Relaxed structures from a DFT study of S on As's site at the antiphase boundary on (110) in AlAs (F-43m)

They can include metastable forms and reference structures, such as a clean host or a free molecule. Learned potentials proposed many of the starting structures, and made any amorphous part.

A guest at one site (Al108As107S, charge +1), relaxed in r2SCAN:
216
Lattice="0 11.3577 0 -12.0466 0 0 0 0 36.3408" pbc="T T T"
Al -10.039 3.064 0.903
Al -6.02 3.061 0.894
Al -2.012 3.061 0.894
As -8.031 4.475 0.893
As -4.016 4.485 0.894
As -0.001 4.475 0.893
Al -10.039 8.732 0.899
Al -6.026 8.727 0.902
Al -2.006 8.727 0.901
As -8.031 10.149 0.891
As -4.016 10.144 0.891
As -0.001 10.149 0.891
Al -8.02 0.218 2.874
Al -4.016 0.217 2.873
Al -0.012 0.218 2.874
As -10.039 1.619 2.932
As -6.02 1.638 2.918
As -2.012 1.638 2.918
Al -12.039 5.888 2.89
Al -8.04 5.887 2.89
Al -4.016 5.907 2.889
As -10.039 7.314 2.931
As -6.035 7.315 2.939
As -1.997 7.315 2.939
Al -10.039 3.068 4.901
Al -6.015 3.072 4.917
Al -2.017 3.072 4.917
As -12.042 4.461 4.899
As -8.037 4.461 4.899
As -4.016 4.487 4.884
Al -10.039 8.756 4.926
Al -6.026 8.77 4.93
Al -2.006 8.77 4.93
As -12.031 10.187 4.891
As -8.048 10.187 4.891
As -4.016 10.17 4.875
S -10.039 1.592 6.909
As -6.043 1.552 6.894
As -1.989 1.552 6.894
As -10.039 7.227 6.892
As -6.023 7.235 6.884
As -2.009 7.235 6.884
Al -12.024 0.1 6.986
Al -8.055 0.1 6.986
Al -4.016 0.077 6.978
Al -8.028 5.777 6.977
Al -4.016 5.771 6.981
Al -0.004 5.777 6.977
Al -7.993 4.191 8.949
Al -0.038 4.19 8.949
Al -4.016 4.188 8.963
As -6.04 8.421 9.038
As -1.993 8.421 9.038
Al -12.013 9.871 8.982
Al -8.066 9.871 8.982
Al -4.016 9.866 8.967
As -10.039 2.724 9.054
As -6.015 2.712 9.063
As -2.017 2.712 9.063
As -10.039 8.383 9.061
Al -10.039 1.138 11.039
Al -6.016 1.185 11.035
Al -2.016 1.185 11.035
Al -10.039 6.858 11.031
Al -6.031 6.874 11.007
Al -2.001 6.874 11.007
As -12.04 5.448 11.061
As -8.039 5.448 11.061
As -4.016 5.473 11.056
As -8.02 11.13 11.081
As -4.016 11.13 11.071
As -0.011 11.13 11.081
As -10.039 2.631 13.001
As -6.018 2.628 13.026
As -2.014 2.627 13.026
As -10.039 8.297 13.028
As -6.025 8.293 13.021
As -2.007 8.293 13.021
Al -8.024 4.039 13.065
Al -0.008 4.039 13.065
Al -4.016 4.055 13.06
Al -8.029 9.709 13.077
Al -4.016 9.711 13.066
Al -0.003 9.709 13.077
Al -10.039 1.197 15.039
Al -6.02 1.201 15.051
Al -2.012 1.201 15.051
As -8.032 5.459 15.057
As -4.016 5.462 15.06
As 0 5.459 15.057
Al -10.039 6.876 15.054
Al -6.024 6.877 15.051
Al -2.008 6.877 15.051
As -8.03 11.142 15.058
As -4.016 11.135 15.057
As -0.002 11.142 15.058
As -10.039 2.618 17.048
As -6.023 2.618 17.06
As -2.009 2.618 17.06
Al -8.031 4.037 17.063
Al -4.016 4.038 17.065
Al -0.001 4.037 17.063
As -10.039 8.298 17.059
As -6.025 8.298 17.058
As -2.007 8.298 17.058
Al -8.032 9.719 17.065
Al -4.016 9.716 17.065
Al 0 9.719 17.065
Al -10.039 1.198 19.074
Al -6.023 1.197 19.081
Al -2.009 1.197 19.081
As -8.032 5.459 19.057
As -4.016 5.46 19.059
As 0 5.459 19.057
Al -10.039 6.877 19.079
Al -6.024 6.877 19.079
Al -2.008 6.877 19.079
As -8.032 11.139 19.059
As -4.016 11.137 19.06
As -0.001 11.139 19.06
As -10.039 2.619 21.09
As -6.024 2.619 21.094
As -2.009 2.619 21.094
Al -8.032 4.035 21.06
Al -4.016 4.036 21.061
Al -0.001 4.035 21.06
As -10.039 8.297 21.094
As -6.024 8.297 21.093
As -2.008 8.297 21.093
Al -8.032 9.714 21.062
Al -4.016 9.713 21.062
Al 0 9.714 21.062
Al -10.039 1.177 23.1
Al -6.024 1.177 23.102
Al -2.009 1.176 23.102
As -8.032 5.451 23.05
As -4.016 5.452 23.051
As 0 5.451 23.05
Al -10.039 6.855 23.102
Al -6.024 6.855 23.101
Al -2.008 6.855 23.101
As -8.032 11.13 23.051
As -4.016 11.13 23.051
As 0 11.13 23.051
As -10.039 2.712 25.062
As -6.024 2.712 25.063
As -2.008 2.712 25.063
As -10.039 8.391 25.063
As -6.024 8.391 25.063
As -2.008 8.391 25.063
Al -8.032 4.171 25.155
Al -4.016 4.171 25.155
Al -0.001 4.171 25.155
Al -4.016 9.85 25.155
Al -8.032 9.85 25.155
Al -0.001 9.85 25.155
Al -8.032 0.083 27.135
Al -4.016 0.083 27.135
Al -0.001 0.083 27.135
Al -8.032 5.762 27.135
Al -4.016 5.762 27.134
Al 0 5.762 27.135
As -10.039 1.542 27.227
As -6.024 1.542 27.227
As -2.008 1.542 27.227
As -10.039 7.22 27.227
As -6.024 7.221 27.227
As -2.008 7.221 27.227
Al -10.039 3.077 29.189
Al -6.024 3.078 29.187
Al -2.008 3.078 29.187
As -8.032 4.482 29.24
As -4.016 4.482 29.239
As 0 4.482 29.24
Al -10.039 8.756 29.188
Al -6.024 8.756 29.188
Al -2.008 8.756 29.188
As -8.032 10.161 29.24
As -4.016 10.16 29.239
As 0 10.161 29.24
Al -8.032 0.22 31.228
Al -4.016 0.219 31.227
Al 0 0.22 31.228
As -10.039 1.636 31.2
As -6.024 1.635 31.195
As -2.008 1.635 31.195
Al -8.032 5.898 31.229
Al -4.016 5.899 31.228
Al 0 5.898 31.229
As -10.039 7.314 31.197
As -6.024 7.314 31.197
As -2.008 7.314 31.197
Al -10.039 3.056 33.215
Al -6.023 3.056 33.209
Al -2.009 3.056 33.209
As -8.031 4.473 33.233
As -4.016 4.474 33.231
As -0.001 4.473 33.232
Al -10.039 8.737 33.21
Al -6.024 8.736 33.21
Al -2.008 8.736 33.21
As -8.032 10.154 33.232
As -4.016 10.152 33.23
As 0 10.154 33.232
Al -8.03 0.217 35.226
Al -4.016 0.212 35.225
Al -0.002 0.217 35.226
As -10.039 1.636 35.241
As -6.022 1.637 35.232
As -2.01 1.636 35.232
Al -8.032 5.896 35.224
Al -4.016 5.897 35.223
Al 0 5.896 35.224
As -10.039 7.316 35.231
As -6.025 7.315 35.231
As -2.007 7.315 35.231

A guest at one site (Al108As107S, charge +1), relaxed in r2SCAN:
216
Lattice="0 11.3577 0 -12.0466 0 0 0 0 36.3408" pbc="T T T"
Al -10.029 3.06 0.892
Al -6.023 3.055 0.894
Al -2.018 3.059 0.892
As -8.027 4.478 0.885
As -4.02 4.478 0.886
As 0 4.465 0.917
Al -10.048 8.728 0.907
Al -6.024 8.747 0.905
Al -2 8.728 0.906
As -8.044 10.157 0.906
As -4.004 10.157 0.906
As 0 10.155 0.896
Al -8.034 0.23 2.897
Al -4.014 0.23 2.897
Al -0.001 0.215 2.888
As -6.024 1.644 2.925
As -10.057 1.658 2.93
As -1.991 1.658 2.93
Al -8.022 5.897 2.875
Al -4.025 5.897 2.876
Al 0 5.9 2.883
As -10.043 7.297 2.948
As -6.024 7.323 2.926
As -2.004 7.297 2.949
Al -10.024 3.077 4.928
Al -6.024 3.067 4.933
Al -2.023 3.077 4.927
As -8.042 4.501 4.883
As -4.006 4.5 4.883
S 0 4.476 4.862
Al -10.04 8.768 4.928
Al -6.024 8.763 4.928
Al -2.007 8.768 4.929
As -8.034 10.168 4.882
As -4.014 10.168 4.882
As 0 10.168 4.883
As -6.024 1.549 6.898
As -10.062 1.573 6.891
As -1.986 1.572 6.89
As -10.035 7.212 6.866
As -6.024 7.236 6.889
As -2.012 7.212 6.866
Al -8.042 0.1 6.977
Al -4.006 0.1 6.977
Al 0 0.083 6.988
Al -8.02 5.765 6.998
Al -4.027 5.766 6.997
Al 0 5.752 6.977
Al -0.001 4.146 8.961
Al -8.024 4.181 8.979
Al -4.024 4.181 8.978
As -10.05 8.377 9.042
As -6.024 8.416 9.048
As -1.998 8.378 9.042
Al -8.048 9.861 8.958
Al -4 9.861 8.959
Al -0.001 9.852 8.968
As -10.032 2.72 9.065
As -6.024 2.714 9.063
As -2.017 2.719 9.064
Al -10.04 1.174 11.031
Al -6.024 1.172 11.026
Al -2.008 1.174 11.031
As -0.001 5.454 11.043
Al -10.038 6.856 11.024
Al -6.024 6.875 11.023
Al -2.01 6.856 11.024
As -8.026 5.461 11.071
As -4.021 5.46 11.071
As -8.035 11.126 11.064
As -4.013 11.126 11.064
As 0 11.127 11.066
As -10.039 2.623 13.021
As -6.024 2.617 13.022
As -2.009 2.623 13.021
As -10.04 8.298 13.021
As -6.024 8.302 13.027
As -2.007 8.298 13.021
Al -8.029 4.038 13.066
Al -4.02 4.038 13.066
Al -0.001 4.037 13.052
Al -8.033 9.715 13.066
Al -4.015 9.715 13.066
Al -0.001 9.714 13.068
Al -10.04 1.2 15.048
Al -6.024 1.197 15.05
Al -2.008 1.2 15.048
As -0.001 5.458 15.048
Al -10.039 6.876 15.047
Al -2.009 6.876 15.047
As -8.031 5.459 15.059
As -4.017 5.459 15.059
Al -6.024 6.877 15.05
As -8.033 11.139 15.057
As -4.015 11.139 15.057
As -0.001 11.139 15.057
As -10.04 2.619 17.058
As -6.024 2.617 17.059
As -2.008 2.619 17.058
Al -8.031 4.037 17.064
Al -4.017 4.037 17.064
Al -0.001 4.038 17.058
As -10.04 8.296 17.057
As -6.024 8.297 17.059
As -2.008 8.296 17.057
Al -8.032 9.717 17.063
Al -4.016 9.717 17.063
Al -0.001 9.717 17.062
Al -10.04 1.198 19.078
Al -6.024 1.197 19.078
Al -2.008 1.198 19.078
As -8.032 5.459 19.059
As -4.016 5.459 19.059
As -0.001 5.459 19.056
Al -10.04 6.876 19.077
Al -6.024 6.877 19.078
Al -2.008 6.876 19.077
As -8.032 11.138 19.059
As -4.016 11.138 19.059
As -0.001 11.138 19.059
As -10.04 2.62 21.094
As -6.024 2.619 21.094
As -2.008 2.62 21.094
Al -8.032 4.036 21.06
Al -4.016 4.036 21.06
Al -0.001 4.036 21.059
As -10.04 8.298 21.094
As -6.024 8.299 21.094
As -2.008 8.298 21.094
Al -8.032 9.714 21.06
Al -4.016 9.714 21.06
Al -0.001 9.714 21.06
Al -10.04 1.178 23.1
Al -6.024 1.177 23.101
Al -2.008 1.178 23.1
As -8.032 5.452 23.051
As -4.016 5.453 23.051
As -0.001 5.452 23.051
Al -10.039 6.857 23.1
Al -6.024 6.857 23.1
Al -2.008 6.857 23.1
As -8.032 11.131 23.051
As -4.016 11.131 23.051
As -0.001 11.131 23.051
As -10.039 2.715 25.064
As -6.024 2.714 25.063
As -2.008 2.715 25.064
As -10.04 8.393 25.064
As -6.024 8.394 25.063
As -2.008 8.393 25.064
Al -8.031 4.173 25.154
Al -4.016 4.173 25.154
Al 0 4.173 25.155
Al -8.032 9.852 25.154
Al -4.016 9.852 25.154
Al 0 9.852 25.154
Al -8.032 0.085 27.135
Al -4.015 0.085 27.135
Al 0 0.085 27.134
Al -8.031 5.764 27.134
Al -4.016 5.764 27.134
Al 0 5.763 27.138
As -10.04 1.544 27.228
As -6.024 1.543 27.228
As -2.008 1.544 27.228
As -10.039 7.222 27.229
As -6.024 7.223 27.228
As -2.008 7.222 27.229
Al -10.039 3.08 29.187
Al -6.024 3.079 29.186
Al -2.008 3.08 29.187
As -8.031 4.484 29.24
As -4.016 4.484 29.24
As 0 4.485 29.247
Al -10.04 8.758 29.188
Al -6.024 8.759 29.186
Al -2.008 8.758 29.188
As -8.032 10.163 29.242
As -4.015 10.163 29.242
As 0 10.163 29.241
Al -8.032 0.222 31.229
Al -4.015 0.222 31.229
Al 0 0.223 31.228
As -10.04 1.64 31.199
As -6.024 1.637 31.198
As -2.008 1.64 31.199
Al -8.03 5.9 31.227
Al -4.017 5.9 31.227
Al 0 5.9 31.237
As -10.039 7.316 31.2
As -6.024 7.318 31.197
As -2.008 7.316 31.2
Al -10.038 3.061 33.211
Al -6.024 3.055 33.211
Al -2.01 3.061 33.211
As -8.029 4.477 33.233
As -4.018 4.477 33.233
As 0 4.477 33.248
Al -10.04 8.738 33.211
Al -6.024 8.74 33.208
Al -2.007 8.738 33.21
As -8.033 10.155 33.234
As -4.014 10.155 33.233
As 0 10.156 33.232
Al -8.034 0.212 35.23
Al -4.013 0.212 35.23
Al 0 0.216 35.225
As -10.04 1.637 35.233
As -6.024 1.63 35.234
As -2.008 1.637 35.233
Al -8.027 5.902 35.222
Al -4.02 5.902 35.222
Al 0 5.904 35.24
As -10.038 7.318 35.237
As -6.024 7.328 35.236
As -2.009 7.318 35.237

A guest at one site (Al108As107S, charge +1), relaxed in r2SCAN:
216
Lattice="0 11.3577 0 -12.0466 0 0 0 0 36.3408" pbc="T T T"
Al -10.039 3.062 0.885
Al -6.013 3.054 0.89
Al -2.019 3.054 0.89
As -12.045 4.457 0.91
As -8.034 4.457 0.91
As -4.016 4.483 0.893
Al -10.039 8.728 0.904
Al -6.028 8.743 0.914
Al -2.004 8.743 0.914
As -12.028 10.175 0.893
As -8.05 10.175 0.892
As -4.016 10.156 0.889
Al -8.02 0.219 2.885
Al -4.016 0.209 2.886
Al -0.012 0.219 2.885
S -10.039 1.638 2.915
As -6.034 1.651 2.924
As -1.998 1.651 2.924
Al -12.044 5.902 2.891
Al -8.034 5.902 2.891
Al -4.016 5.902 2.891
As -10.039 7.317 2.927
As -6.028 7.318 2.929
As -2.004 7.318 2.929
Al -10.039 3.072 4.949
Al -6.014 3.074 4.945
Al -2.018 3.074 4.945
As -12.042 4.458 4.862
As -8.037 4.458 4.862
As -4.016 4.488 4.881
Al -10.039 8.753 4.932
Al -6.028 8.773 4.922
Al -2.004 8.773 4.922
As -12.025 10.19 4.878
As -8.054 10.19 4.878
As -4.016 10.172 4.883
As -10.039 1.517 6.884
As -6.019 1.548 6.901
As -2.013 1.548 6.901
As -10.039 7.223 6.888
As -6.034 7.231 6.875
As -1.998 7.231 6.875
Al -8.018 0.083 7.002
Al -4.016 0.083 6.997
Al -0.014 0.083 7.002
Al -12.041 5.756 6.981
Al -8.037 5.756 6.981
Al -4.016 5.779 6.982
As -10.039 2.722 9.038
Al -8.026 4.178 8.968
Al -4.016 4.19 8.97
Al -0.006 4.178 8.968
Al -8.03 9.845 8.976
Al -4.016 9.845 8.97
Al -0.002 9.845 8.976
As -6.019 2.722 9.062
As -2.013 2.722 9.062
As -10.039 8.39 9.055
As -6.026 8.385 9.052
As -2.006 8.385 9.052
Al -10.039 1.18 11.016
Al -6.021 1.18 11.028
Al -2.011 1.18 11.028
Al -10.039 6.857 11.028
Al -6.025 6.856 11.027
Al -2.007 6.856 11.027
As -12.045 5.452 11.067
As -8.033 5.452 11.067
As -4.016 5.455 11.072
As -8.031 11.135 11.065
As -4.016 11.128 11.065
As -0.001 11.135 11.065
As -10.039 2.62 13.017
As -6.023 2.621 13.026
As -2.009 2.621 13.026
As -10.039 8.302 13.023
As -6.025 8.301 13.022
As -2.007 8.301 13.022
Al -8.031 4.036 13.065
Al -4.016 4.037 13.068
Al 0 4.036 13.065
Al -8.032 9.718 13.065
Al -4.016 9.716 13.066
Al 0 9.718 13.065
Al -10.039 1.199 15.045
Al -6.023 1.199 15.05
Al -2.009 1.199 15.05
Al -10.039 6.879 15.048
Al -6.024 6.879 15.047
Al -2.008 6.879 15.047
As -8.032 5.46 15.057
As -4.016 5.462 15.059
As 0 5.46 15.057
As -8.032 11.14 15.058
As -4.016 11.139 15.059
As 0 11.14 15.058
As -10.039 2.62 17.056
As -6.024 2.62 17.06
As -2.008 2.62 17.06
Al -8.032 4.039 17.062
Al -4.016 4.04 17.063
Al 0 4.039 17.062
As -10.039 8.298 17.059
As -6.024 8.298 17.059
As -2.008 8.298 17.059
Al -8.032 9.718 17.062
Al -4.016 9.718 17.063
Al 0 9.718 17.062
Al -10.039 1.2 19.075
Al -6.024 1.199 19.077
Al -2.008 1.199 19.077
As -8.032 5.461 19.059
As -4.016 5.461 19.06
As 0 5.461 19.059
Al -10.039 6.878 19.077
Al -6.024 6.878 19.077
Al -2.008 6.878 19.077
As -8.032 11.14 19.059
As -4.016 11.139 19.06
As 0 11.14 19.059
As -10.039 2.621 21.094
As -6.024 2.621 21.095
As -2.008 2.621 21.095
Al -8.032 4.037 21.059
Al -4.016 4.037 21.059
Al 0 4.037 21.059
As -10.039 8.3 21.094
As -6.024 8.3 21.094
As -2.008 8.3 21.094
Al -8.032 9.716 21.059
Al -4.016 9.716 21.059
Al 0 9.716 21.059
Al -10.039 1.179 23.1
Al -6.024 1.179 23.098
Al -2.008 1.179 23.098
As -8.032 5.453 23.052
As -4.016 5.454 23.051
As 0 5.453 23.052
Al -10.039 6.857 23.099
Al -6.024 6.858 23.099
Al -2.008 6.858 23.099
As -8.032 11.133 23.051
As -4.016 11.132 23.051
As 0 11.133 23.052
As -10.039 2.715 25.066
As -6.024 2.715 25.063
As -2.008 2.715 25.063
As -10.039 8.393 25.063
As -6.024 8.394 25.063
As -2.008 8.394 25.063
Al -8.031 4.174 25.153
Al -4.016 4.174 25.152
Al 0 4.174 25.153
Al -8.032 9.852 25.153
Al -4.016 9.852 25.153
Al 0 9.852 25.153
Al -8.031 0.086 27.133
Al -4.016 0.085 27.132
Al 0 0.086 27.133
Al -8.032 5.764 27.134
Al -4.016 5.765 27.133
Al 0 5.764 27.134
As -10.039 1.544 27.231
As -6.023 1.544 27.227
As -2.008 1.544 27.227
As -10.039 7.223 27.228
As -6.024 7.223 27.228
As -2.008 7.223 27.228
Al -10.039 3.078 29.191
Al -6.023 3.079 29.184
Al -2.009 3.079 29.184
As -8.031 4.482 29.241
As -4.016 4.484 29.24
As 0 4.482 29.241
Al -10.039 8.759 29.185
Al -6.024 8.759 29.186
Al -2.007 8.759 29.186
As -8.032 10.164 29.241
As -4.016 10.161 29.239
As 0 10.164 29.241
Al -8.03 0.222 31.227
Al -4.016 0.216 31.227
Al -0.002 0.222 31.227
As -10.039 1.637 31.21
As -6.021 1.637 31.197
As -2.011 1.637 31.197
Al -8.032 5.899 31.226
Al -4.016 5.901 31.225
Al 0 5.899 31.226
As -10.039 7.316 31.196
As -6.025 7.316 31.198
As -2.007 7.316 31.198
Al -10.039 3.065 33.218
Al -6.019 3.062 33.204
Al -2.013 3.062 33.204
As -8.03 4.476 33.234
As -4.016 4.486 33.235
As -0.002 4.476 33.234
Al -10.039 8.734 33.208
Al -6.027 8.73 33.213
Al -2.005 8.73 33.213
As -4.016 10.145 33.232
As -8.032 10.152 33.23
As 0 10.152 33.23
Al -8.021 0.219 35.215
Al -4.016 0.212 35.219
Al -0.011 0.219 35.215
As -10.039 1.625 35.25
As -6.019 1.639 35.225
As -2.013 1.639 35.225
Al -12.039 5.887 35.23
Al -8.04 5.887 35.23
Al -4.016 5.907 35.231
As -10.039 7.316 35.235
As -6.036 7.318 35.247
As -1.996 7.318 35.247

A guest at one site (Al108As107S, charge +1), relaxed in r2SCAN:
216
Lattice="0 11.3577 0 -12.0466 0 0 0 0 36.3408" pbc="T T T"
Al -6.023 3.044 0.906
Al -10.022 3.051 0.904
Al -2.024 3.051 0.904
As -8.041 4.489 0.89
As -4.006 4.489 0.89
S 0 4.476 0.89
Al -10.039 8.742 0.906
Al -6.023 8.738 0.906
Al -2.008 8.742 0.906
As -8.033 10.157 0.89
As -4.013 10.157 0.89
As 0 10.155 0.89
Al -8.034 0.229 2.88
Al -4.012 0.229 2.88
Al 0 0.213 2.889
As -6.023 1.642 2.927
As -10.058 1.658 2.919
As -1.989 1.658 2.919
Al -8.021 5.895 2.903
Al -4.025 5.895 2.903
Al 0 5.9 2.9
As -10.041 7.298 2.904
As -6.023 7.322 2.925
As -2.005 7.298 2.904
Al -10.027 3.078 4.946
Al -6.023 3.074 4.943
Al -2.02 3.078 4.946
As -8.027 4.485 4.888
As -4.02 4.485 4.888
As 0 4.465 4.855
Al -10.047 8.749 4.931
Al -1.999 8.749 4.931
Al -6.023 8.772 4.93
As -8.045 10.166 4.865
As -4.002 10.166 4.865
As 0 10.163 4.878
As -10.039 1.542 6.894
As -6.023 1.537 6.891
As -2.008 1.542 6.894
As -10.037 7.222 6.889
As -6.023 7.238 6.889
As -2.01 7.222 6.889
Al -8.034 0.078 6.985
Al -4.013 0.078 6.985
Al 0 0.083 6.991
Al -8.024 5.77 6.994
Al -4.022 5.77 6.994
Al 0 5.767 6.97
Al -8.027 4.176 8.971
Al -4.02 4.176 8.971
Al 0 4.172 8.955
Al -8.032 9.853 8.969
Al -4.015 9.853 8.97
Al 0 9.853 8.971
As -10.037 2.718 9.055
As -6.023 2.711 9.055
As -2.009 2.718 9.055
As -10.04 8.393 9.055
As -6.023 8.397 9.059
As -2.007 8.393 9.055
Al -10.039 1.181 11.025
Al -6.023 1.178 11.026
Al -2.008 1.181 11.025
Al -10.039 6.857 11.024
Al -6.023 6.858 11.026
Al -2.008 6.857 11.024
As -8.03 5.453 11.069
As -4.016 5.453 11.069
As 0 5.452 11.056
As -8.032 11.133 11.066
As -4.014 11.133 11.066
As 0 11.134 11.067
As -10.039 2.623 13.024
As -6.023 2.621 13.024
As -2.008 2.623 13.024
As -10.039 8.3 13.022
As -6.023 8.302 13.024
As -2.007 8.3 13.022
Al -8.031 4.037 13.066
Al -4.016 4.037 13.065
Al 0 4.039 13.058
Al -8.032 9.717 13.063
Al -4.015 9.717 13.063
Al 0 9.717 13.064
Al -10.039 1.2 15.047
Al -6.023 1.199 15.047
Al -2.007 1.2 15.047
Al -10.039 6.879 15.046
Al -6.023 6.879 15.047
Al -2.008 6.879 15.046
As -8.031 5.462 15.059
As -4.016 5.462 15.059
As 0 5.461 15.055
As -8.032 11.14 15.058
As -4.015 11.14 15.058
As 0 11.14 15.059
As -10.039 2.62 17.059
As -6.023 2.62 17.06
As -2.008 2.62 17.059
Al -8.031 4.04 17.061
Al -4.016 4.04 17.061
Al 0 4.04 17.059
As -10.039 8.298 17.059
As -6.023 8.299 17.06
As -2.008 8.298 17.059
Al -8.031 9.719 17.061
Al -4.015 9.719 17.061
Al 0 9.718 17.061
Al -10.039 1.2 19.075
Al -6.023 1.199 19.075
Al -2.007 1.2 19.075
As -8.031 5.461 19.06
As -4.016 5.461 19.06
As 0 5.461 19.06
Al -10.039 6.878 19.075
Al -6.023 6.879 19.075
Al -2.008 6.878 19.075
As -8.031 11.14 19.06
As -4.015 11.14 19.06
As 0 11.14 19.06
As -10.039 2.622 21.095
As -6.023 2.621 21.095
As -2.008 2.622 21.095
Al -8.031 4.037 21.058
Al -4.016 4.037 21.058
Al 0 4.038 21.06
As -10.039 8.3 21.095
As -6.023 8.301 21.095
As -2.008 8.3 21.095
Al -8.031 9.716 21.058
Al -4.015 9.716 21.058
Al 0 9.716 21.058
Al -10.039 1.179 23.097
Al -6.023 1.178 23.097
Al -2.008 1.179 23.098
As -8.031 5.454 23.051
As -4.016 5.454 23.052
As 0 5.453 23.056
Al -10.039 6.858 23.098
Al -6.023 6.859 23.097
Al -2.008 6.858 23.098
As -8.032 11.132 23.052
As -4.015 11.132 23.052
As 0 11.132 23.052
As -10.039 2.716 25.064
As -6.023 2.715 25.063
As -2.008 2.716 25.064
As -10.039 8.393 25.065
As -6.023 8.395 25.063
As -2.007 8.393 25.065
Al -8.031 4.174 25.151
Al -4.016 4.174 25.151
Al 0 4.174 25.157
Al -8.032 9.853 25.153
Al -4.015 9.853 25.153
Al 0 9.853 25.153
Al -8.032 0.086 27.133
Al -4.014 0.086 27.133
Al 0 0.087 27.132
Al -8.03 5.764 27.131
Al -4.017 5.764 27.131
Al 0 5.762 27.142
As -10.039 1.546 27.229
As -6.023 1.543 27.227
As -2.007 1.546 27.229
As -10.039 7.221 27.23
As -6.023 7.224 27.227
As -2.008 7.221 27.23
Al -10.037 3.081 29.185
Al -6.023 3.075 29.185
Al -2.009 3.081 29.185
As -8.029 4.484 29.24
As -4.018 4.484 29.24
Al -10.04 8.758 29.184
Al -6.023 8.76 29.183
Al -2.007 8.758 29.184
As -8.033 10.161 29.241
As -4.014 10.161 29.241
As 0 10.162 29.24
As 0 4.483 29.257
Al -8.034 0.213 31.23
Al -4.013 0.214 31.23
Al 0 0.218 31.225
As -10.039 1.635 31.197
As -6.023 1.628 31.197
As -2.007 1.635 31.197
Al -8.027 5.903 31.222
Al -4.02 5.903 31.222
Al 0 5.906 31.241
As -10.038 7.316 31.201
As -6.023 7.327 31.201
As -2.009 7.316 31.201
Al -10.029 3.059 33.2
Al -6.023 3.053 33.202
Al -2.018 3.059 33.2
As -8.027 4.477 33.225
As -4.02 4.477 33.225
Al -10.047 8.727 33.215
Al -6.023 8.746 33.216
Al -1.999 8.727 33.215
As -8.043 10.156 33.246
As -4.003 10.156 33.246
As 0 10.154 33.235
As 0 4.464 33.256
Al -8.034 0.226 35.238
Al -4.013 0.226 35.238
Al 0 0.21 35.229
As -6.023 1.643 35.229
As -10.058 1.659 35.234
As -1.989 1.659 35.234
Al -8.021 5.892 35.217
Al -4.025 5.892 35.217
Al 0 5.898 35.223
As -6.023 7.322 35.233
As -10.042 7.297 35.253
As -2.005 7.297 35.253
